Relaxed structures from a DFT study of these cases:
- a 2-atom Sn cluster on Ti(0001)
- a single Sn adatom on Ti(0001)
- a 3-atom Sn cluster on Ti(0001)
- a 4-atom Sn cluster on Ti(0001)
- a 5-atom Sn cluster on Ti(0001)
- a 6-atom Sn cluster on Ti(0001)

They can include metastable forms and reference structures, such as a clean host or a free molecule. Learned potentials proposed many of the starting structures, and made any amorphous part.

A slab (Sn6Ti64, net moment 12.9 μB), relaxed in RPBE with the first 32 atoms held:
70
Lattice="11.8676 0 0 5.9338 10.2777 0 0 0 25.7376" pbc="T T F"
Ti 0 0 2.027
Ti 2.967 0 2.027
Ti 5.934 0 2.027
Ti 8.9 0 2.027
Ti 1.483 2.569 2.027
Ti 4.451 2.569 2.027
Ti 7.418 2.569 2.027
Ti 10.384 2.569 2.027
Ti 2.967 5.139 2.027
Ti 5.934 5.139 2.027
Ti 8.9 5.139 2.027
Ti 11.867 5.139 2.027
Ti 4.451 7.708 2.027
Ti 7.418 7.708 2.027
Ti 10.384 7.708 2.027
Ti 13.351 7.708 2.027
Ti 2.967 1.713 4.37
Ti 5.934 1.713 4.37
Ti 8.9 1.713 4.37
Ti 11.867 1.713 4.37
Ti 4.451 4.282 4.37
Ti 7.418 4.282 4.37
Ti 10.384 4.282 4.37
Ti 13.351 4.282 4.37
Ti 5.934 6.852 4.37
Ti 8.9 6.852 4.37
Ti 11.867 6.852 4.37
Ti 14.835 6.852 4.37
Ti 7.418 9.421 4.37
Ti 10.384 9.421 4.37
Ti 13.351 9.421 4.37
Ti 16.318 9.421 4.37
Ti 5.929 0.077 6.702
Ti 10.345 2.583 6.709
Ti 5.933 4.992 6.748
Ti 7.534 7.765 6.715
Ti 2.868 0.048 6.848
Ti 9.046 0.123 6.785
Ti 1.563 2.622 6.798
Ti 8.814 5.164 6.768
Ti 10.429 7.647 6.815
Ti 13.287 7.625 6.794
Ti 16.113 7.8 6.767
Ti 5.958 10.093 6.817
Ti 4.445 2.524 6.898
Ti 7.486 2.532 6.93
Ti 3.038 5.181 6.893
Ti 11.893 5.173 6.853
Ti 5.859 6.87 8.677
Ti 11.891 1.67 8.818
Ti 13.424 9.476 8.778
Ti 10.354 4.253 8.925
Ti 10.436 9.457 8.93
Ti 8.859 6.833 9.048
Ti 5.975 1.627 9.095
Ti 4.487 4.306 9.091
Ti 13.325 4.262 9.093
Ti 7.425 4.367 9.135
Ti 14.744 6.906 9.127
Ti 16.339 9.396 9.147
Ti 2.929 1.674 9.151
Ti 9.07 1.754 9.17
Ti 11.806 6.921 9.201
Ti 7.434 9.282 9.158
Sn 6.482 6.761 11.239
Sn 11.385 2.689 11.319
Sn 12.379 9.375 11.281
Sn 9.666 5.23 11.431
Sn 9.439 8.703 11.447
Sn 8.353 6.873 13.547
